Relaxed structures from a DFT study of the aqueous cleavage of the Ge-O bond of Ge(OH)3-OSiH3 (a cluster model of SiGe's oxide) by NH2OH (by its O); 3 further explicit waters

They can include metastable forms and fragments. Learned potentials proposed many of the starting structures.

The reactants' complex (1 Ge, 15 H, 1 N, 8 O and 1 Si atoms, singlet), relaxed in B3LYP-D4 in a continuum of water:
26
pbc="F F F"
O -0.05 -0.406 2.375
Ge 0.513 -1.044 0.819
O -0.766 -1.817 -0.115
O 1.353 0.211 -0.131
O 1.693 -2.304 1.182
Si 3.315 -2.533 0.968
O -2.572 -0.009 -0.638
N -2.287 0.745 -1.774
O -1.912 1.393 1.462
O 0.333 0.261 -2.696
O 0.307 2.619 0.449
H -0.769 0.257 2.217
H -1.479 -1.136 -0.364
H 1.032 1.128 0.108
H 3.647 -3.849 1.56
H 3.657 -2.532 -0.476
H 4.089 -1.466 1.65
H -0.53 2.306 0.873
H -2.331 1.755 -1.571
H -1.326 0.54 -2.155
H -2.972 0.557 -2.521
H -2.685 1.786 1.892
H 0.42 -0.617 -3.099
H -2.248 0.869 0.663
H 0.787 0.186 -1.822
H 0.781 3.101 1.143

The products' complex (1 Ge, 15 H, 1 N, 8 O and 1 Si atoms, singlet), relaxed in B3LYP-D4 in a continuum of water:
26
pbc="F F F"
O 2.707 -1.159 -0.881
Ge 1.694 0.278 -1.301
O 2.046 1.969 -0.779
O 2.511 0.478 -2.948
O -1.189 1.436 1.326
Si -2.545 1.534 0.383
O 0.938 0.068 0.546
N 0.748 -1.221 1.053
O 0.013 -0.035 -1.932
O -1.187 -2.157 -0.752
O -0.586 -0.384 3.401
H 3.275 -1.397 -1.631
H 1.758 2.125 0.135
H 2.279 1.323 -3.363
H -3.566 2.235 1.195
H -3.046 0.184 0.016
H -2.284 2.299 -0.862
H -2.07 -1.898 -0.444
H 0.037 -1.737 0.476
H 0.027 -0.034 -2.903
H 0.375 -1.119 2.025
H 1.64 -1.737 1.05
H -0.382 0.982 0.951
H -0.873 -1.393 -1.296
H -1.318 -0.95 3.69
H -1.002 0.312 2.849

An intermediate (1 Ge, 15 H, 1 N, 8 O and 1 Si atoms, singlet), relaxed in B3LYP-D4 in a continuum of water:
26
pbc="F F F"
O 0.93 0.39 -2.768
Ge 0.42 -0.049 -1.1
O 1.506 0.159 0.327
O -1.152 -0.936 -0.908
O -0.402 1.616 -0.829
Si -0.498 2.975 -1.742
O 1.308 -1.785 -1.386
N 1.686 -2.494 -0.244
O -0.678 -2.666 1.19
O -0.466 -0.639 3.058
O -1.452 1.553 1.705
H 1.476 -0.307 -3.165
H 1.283 0.98 0.793
H -1.865 -0.294 -0.761
H 0.844 3.527 -2.062
H -1.223 2.74 -3.017
H -1.247 3.989 -0.955
H -1.081 1.623 0.791
H 2.096 -3.39 -0.54
H 2.391 -1.968 0.294
H 0.853 -2.679 0.386
H -1.071 -2.134 0.461
H -1.045 -0.748 3.827
H -0.593 -2.007 1.921
H -0.816 0.157 2.586
H -1.204 2.383 2.139

An intermediate (1 Ge, 15 H, 1 N, 8 O and 1 Si atoms, singlet), relaxed in B3LYP-D4 in a continuum of water:
26
pbc="F F F"
O 0.953 1.432 -0.651
Ge -0.657 0.621 -0.781
O -1.156 0.114 -2.431
O -1.481 0.014 0.696
O 0.366 -1.125 -0.812
Si 0.397 -2.292 -2.024
O -1.632 2.241 -0.824
N -2.524 2.404 0.284
O -0.24 -0.918 2.926
O 3.163 0.698 0.792
O 1.746 -1.573 1.207
H 0.811 2.39 -0.579
H -1.812 0.733 -2.786
H -2.086 0.772 0.927
H -0.959 -2.828 -2.258
H 0.972 -1.736 -3.265
H 1.278 -3.362 -1.498
H 2.36 -0.795 1.199
H -3.447 2.584 -0.122
H -2.241 3.27 0.752
H -0.753 -1.665 3.27
H -0.752 -0.586 2.146
H 3.244 1.302 1.547
H 2.386 1.029 0.279
H 1.107 -1.401 1.947
H 0.955 -1.323 0.058
